Relaxed structures from a DFT study of the aqueous equilibrium [TeF4(H2O)] + F⁻ ⇌ [TeF5(H2O)]⁻

They can include metastable forms and fragments. Learned potentials proposed many of the starting structures.

A dissolved species (4 F, 4 H, 2 O and 1 Te atoms, singlet), relaxed in B3LYP-D4 in a continuum of water:
11
pbc="F F F"
Te 0.181 -0.359 0.191
F -0.123 -1.268 1.888
F 0.803 -2.096 -0.438
F -1.651 -1.091 -0.281
F 2.083 -0.175 0.873
O 0.875 -0.003 -2.259
O -0.697 1.451 1.815
H 0.488 -0.668 -2.854
H 0.526 0.85 -2.571
H -1.02 2.214 1.306
H -1.464 1.145 2.329

A dissolved species (4 F, 2 H, 1 O and 1 Te atoms, singlet), relaxed in B3LYP-D4 in a continuum of water:
8
pbc="F F F"
Te -0.416 -0.289 -0.732
F 1.201 0.041 -1.887
F -2.033 0.002 0.431
F -0.089 1.545 -0.242
F -1.483 0.431 -2.207
O 1.022 -0.446 1.185
H 0.713 0.079 1.947
H 1.086 -1.364 1.505

A dissolved species with 12 outer waters (4 F, 26 H, 13 O and 1 Te atoms, singlet), relaxed in B3LYP-D4 in a continuum of water:
44
pbc="F F F"
Te 1.761 -2.908 -0.179
F 2.915 -2.211 -1.703
F 2.862 -1.656 0.809
F 1.02 -3.216 1.697
F 3.257 -4.158 0.281
O 0.594 -1.097 -0.467
H -0.411 -1.11 -0.235
H 1.007 -0.163 -0.29
O -0.346 2.843 -0.823
H -1.025 2.416 -0.25
H -0.564 2.578 -1.743
O 1.982 0.68 2.494
H 1.945 0.959 1.549
H 2.323 -0.227 2.444
O -2.055 1.502 0.898
H -1.571 1.232 1.726
H -2.882 1.91 1.195
O -1.403 -2.103 2.508
H -1.739 -1.882 1.613
H -0.552 -2.548 2.327
O -0.714 2.005 -3.485
H -0.125 2.506 -4.072
H -1.601 2.135 -3.858
O 1.66 1.19 -0.179
H 0.978 1.864 -0.457
H 2.327 1.111 -0.905
O -0.121 -0.729 -3.278
H -0.274 0.239 -3.361
H 0.261 -0.847 -2.388
O -2.624 -1.633 -2.586
H -1.757 -1.311 -2.942
H -3.295 -1.07 -3
O -0.711 0.52 3.038
H -0.94 -0.436 2.921
H 0.263 0.573 2.869
O 3.426 0.501 -2.14
H 3.271 -0.462 -2.065
H 3.121 0.733 -3.03
O -1.346 1.343 5.592
H -1.448 2.304 5.536
H -1.111 1.063 4.674
O -1.925 -1.067 -0.023
H -2.31 -1.247 -0.919
H -2.123 -0.126 0.203

A dissolved species with 12 outer waters (4 F, 28 H, 14 O and 1 Te atoms, singlet), relaxed in B3LYP-D4 in a continuum of water:
47
pbc="F F F"
Te 0.643 -1.835 0.331
F -0.275 -2.825 1.744
F 1.386 -3.589 -0.178
F -1.091 -2.486 -0.777
F 2.12 -1.741 1.663
O 2.565 -1.061 -1.161
O -0.296 -0.065 1.65
H 2.104 -0.899 -2.032
H 2.725 -0.147 -0.78
H -0.047 0.803 1.221
H -1.305 -0.115 1.653
O -3.738 1.808 0.209
H -3.838 2.614 0.738
H -3.493 1.1 0.858
O 1.278 -0.684 -3.49
H 0.317 -0.591 -3.252
H 1.517 0.15 -3.921
O -0.105 -0.381 4.416
H 0.302 0.393 4.835
H -0.037 -0.214 3.449
O -3.458 -2.59 0.526
H -4.182 -2.524 -0.115
H -2.637 -2.621 -0.014
O -2.863 -0.494 4.518
H -1.88 -0.412 4.589
H -3.218 0.259 5.014
O -1.615 1.909 -1.454
H -2.425 1.918 -0.873
H -1.751 2.616 -2.104
O -2.914 -0.242 1.796
H -3.025 -0.335 2.775
H -3.186 -1.104 1.388
O 0.382 2.169 0.344
H 0.269 3.005 0.823
H -0.314 2.168 -0.365
O 2.988 1.372 -0.165
H 3.422 1.786 -0.945
H 2.093 1.77 -0.081
O 4.497 2.035 -2.408
H 4.742 1.085 -2.518
H 3.999 2.26 -3.208
O -1.324 -0.544 -2.73
H -1.454 0.309 -2.253
H -1.349 -1.236 -2.039
O 5.094 -0.679 -2.415
H 4.269 -0.992 -1.984
H 5.108 -1.122 -3.278

A dissolved species (5 F and 1 Te atoms, charge -1, singlet), relaxed in B3LYP-D4 in a continuum of water:
6
pbc="F F F"
Te 0.524 0.112 0.001
F 0.508 -1.336 1.427
F -0.082 1.429 -1.426
F -1.376 -0.298 -0.002
F -0.088 1.441 1.413
F 0.515 -1.348 -1.413

A dissolved species with 12 outer waters (5 F, 24 H, 12 O and 1 Te atoms, charge -1, singlet), relaxed in B3LYP-D4 in a continuum of water:
42
pbc="F F F"
Te -0.65 -1.583 1.513
F 0.829 -2.728 2.32
F -2.533 -0.908 0.955
F -1.732 -3.067 2.152
F -1.041 -0.901 3.399
F -0.568 -2.8 -0.161
O 3.033 -3.191 0.605
H 2.274 -3.138 1.212
H 3.26 -2.249 0.438
O 0.396 1.964 -0.131
H -0.458 1.55 -0.408
H 0.697 1.455 0.659
O 1.426 0.36 1.824
H 2.273 0.047 1.43
H 1.537 0.398 2.8
O -0.757 4.368 0.475
H -0.246 3.542 0.277
H -0.321 5.066 -0.037
O 2.297 0.756 -1.776
H 1.801 0.095 -2.318
H 1.605 1.236 -1.263
O -3.177 3.492 -0.497
H -3.406 3.966 -1.311
H -2.337 3.911 -0.181
O -2.057 1.024 -0.93
H -2.562 1.866 -0.81
H -2.371 0.407 -0.239
O 1.149 0.318 4.588
H 1.695 -0.323 5.069
H 0.327 -0.167 4.373
O 0.91 -1.115 -3.252
H 1.166 -1.099 -4.186
H -0.061 -0.904 -3.246
O 3.536 -0.476 0.266
H 4.434 -0.125 0.357
H 3.146 -0.034 -0.54
O -1.757 -0.582 -3.157
H -2.107 -1.438 -2.817
H -1.899 0.051 -2.415
O -2.511 -3.027 -2.067
H -1.862 -3.002 -1.333
H -3.378 -3.014 -1.634

A dissolved species with 12 outer waters (5 F, 26 H, 13 O and 1 Te atoms, charge -1, singlet), relaxed in B3LYP-D4 in a continuum of water:
45
pbc="F F F"
Te -1.641 0.262 -1.031
F -2.239 -1.727 -0.924
F -1.742 2.317 -1.103
F -3.555 0.499 -0.723
F -1.708 0.33 1.09
F -2.251 0.296 -2.947
O 1.229 0.948 -0.071
H 1.531 1.055 -0.997
H 1.253 1.856 0.31
O 0.376 -1.004 -2.495
H 0.906 -1.574 -1.88
H 0.92 -0.211 -2.688
O -0.826 2.466 2.613
H -1.217 1.791 2.021
H -0.395 1.925 3.315
O -0.777 -2.403 -4.556
H -0.324 -1.904 -3.834
H -0.109 -3.024 -4.881
O 1.657 -2.708 -0.783
H 0.866 -3.069 -0.315
H 2.091 -2.163 -0.091
O -0.633 -3.424 0.64
H -0.469 -2.811 1.389
H -1.246 -2.927 0.066
O 1.084 3.5 0.989
H 0.391 3.205 1.64
H 1.834 3.807 1.518
O 0.491 3.745 -1.795
H -0.381 3.318 -1.673
H 0.825 3.798 -0.875
O 0.285 0.676 4.452
H 1.24 0.784 4.576
H 0.196 -0.111 3.863
O 2.384 -0.998 1.293
H 3.209 -0.751 1.736
H 2.069 -0.189 0.801
O -0.061 -1.354 2.534
H -0.627 -0.753 2.006
H 0.843 -1.246 2.154
O 1.687 1.479 -2.792
H 1.309 2.361 -2.542
H 2.586 1.651 -3.108
O -4.068 -2.472 1.084
H -3.462 -2.192 0.372
H -3.527 -3.051 1.641
